Relaxed structures: P4/mmm MnPt(110) on F-43m ZnS(110)

3 cells of MnPt(110) on 2 of ZnS(110), with [1-10] along [1-10]; the film is strained by −1.9% and −5.0% in the plane and +3.8% along its normal. The learned potential PET-MAD placed the film on the substrate, for up to three pairs of terminations. DFT then relaxed up to 6 Å on each side of the interface, with the rest of the substrate held and the rest of the film rigid, and the same atoms of each slab alone.

The interface (18 Mn, 18 Pt, 20 S and 20 Zn atoms), relaxed in r2SCAN+rVV10:
76
Lattice="3.7975 0 0 0 10.7409 0 0 0 43.2" pbc="T T F"
S 3.796 4.121 6.708
S 3.796 9.491 6.708
Zn 1.896 3.067 7.273
Zn 1.896 8.438 7.273
Zn 0.002 5.366 8.648
Zn 0.002 10.737 8.648
S 1.9 1.343 8.75
S 1.9 6.714 8.75
S 0.001 4.047 10.607
S 0.001 9.418 10.607
Zn 1.9 2.696 10.656
Zn 1.9 8.066 10.656
Zn 0 0 12.527
S 1.899 1.343 12.527
Zn 0 5.37 12.527
S 1.899 6.713 12.527
Zn 1.899 2.685 14.425
S 0 4.028 14.425
Zn 1.899 8.056 14.425
S 0 9.398 14.425
Zn 0 0 16.324
S 1.899 1.343 16.324
Zn 0 5.37 16.324
S 1.899 6.713 16.324
Zn 1.899 2.685 18.223
S 0 4.028 18.223
Zn 1.899 8.056 18.223
S 0 9.398 18.223
Zn 0.013 0.082 20.061
S 1.911 6.662 20.068
S 1.912 1.381 20.166
Zn 0.013 5.309 20.168
Zn 1.926 8.118 21.855
S 0.025 9.462 21.944
S 0.018 3.92 22.051
Zn 1.917 2.609 22.179
S 1.925 6.685 23.613
Zn 0.025 5.354 23.871
Zn 0.07 9.825 24.184
S 1.95 1.578 24.361
Mn 1.98 3.457 25.948
Mn 1.976 6.899 25.951
Pt 0.079 1.539 26.125
Mn 1.978 10.391 26.133
Pt 0.08 8.685 26.335
Pt 0.082 5.102 26.352
Pt 1.981 1.509 28.178
Mn 0.081 3.275 28.222
Mn 0.081 10.469 28.245
Pt 1.979 5.085 28.308
Mn 0.081 6.878 28.27
Pt 1.98 8.642 28.32
Pt 0.083 1.502 30.295
Mn 1.982 3.282 30.302
Pt 0.082 5.066 30.346
Mn 1.982 6.864 30.331
Mn 1.982 10.463 30.306
Pt 0.083 8.675 30.351
Pt 1.982 1.499 32.39
Mn 0.083 3.289 32.39
Pt 1.982 5.079 32.39
Mn 0.083 6.869 32.39
Pt 1.982 8.659 32.39
Mn 0.083 10.45 32.39
Pt 0.083 1.499 34.463
Mn 1.982 3.289 34.463
Pt 0.083 5.079 34.463
Mn 1.982 6.869 34.463
Pt 0.083 8.659 34.463
Mn 1.982 10.45 34.463
Pt 1.982 1.499 36.536
Mn 0.083 3.289 36.536
Pt 1.982 5.079 36.536
Mn 0.083 6.869 36.536
Pt 1.982 8.659 36.536
Mn 0.083 10.45 36.536

The strained slab of P4/mmm MnPt(110) alone (18 Mn and 18 Pt atoms), relaxed in r2SCAN+rVV10:
36
Lattice="3.7975 0 0 0 10.7409 0 0 0 24" pbc="T T F"
Mn 2.153 3.181 6.681
Mn 2.153 6.761 6.681
Mn 2.153 10.341 6.681
Pt 0.254 1.391 6.932
Pt 0.254 4.971 6.932
Pt 0.254 8.551 6.932
Pt 2.153 1.391 8.916
Mn 0.254 3.181 8.878
Pt 2.153 4.971 8.916
Mn 0.254 6.761 8.878
Pt 2.153 8.551 8.916
Mn 0.254 10.341 8.878
Pt 0.254 1.391 10.974
Mn 2.153 3.181 10.96
Pt 0.254 4.971 10.974
Mn 2.153 6.761 10.96
Pt 0.254 8.551 10.974
Mn 2.153 10.341 10.96
Pt 2.153 1.391 13.037
Mn 0.254 3.181 13.037
Pt 2.153 4.971 13.037
Mn 0.254 6.761 13.037
Pt 2.153 8.551 13.037
Mn 0.254 10.341 13.037
Pt 0.254 1.391 15.11
Mn 2.153 3.181 15.11
Pt 0.254 4.971 15.11
Mn 2.153 6.761 15.11
Pt 0.254 8.551 15.11
Mn 2.153 10.341 15.11
Pt 2.153 1.391 17.183
Mn 0.254 3.181 17.183
Pt 2.153 4.971 17.183
Mn 0.254 6.761 17.183
Pt 2.153 8.551 17.183
Mn 0.254 10.341 17.183
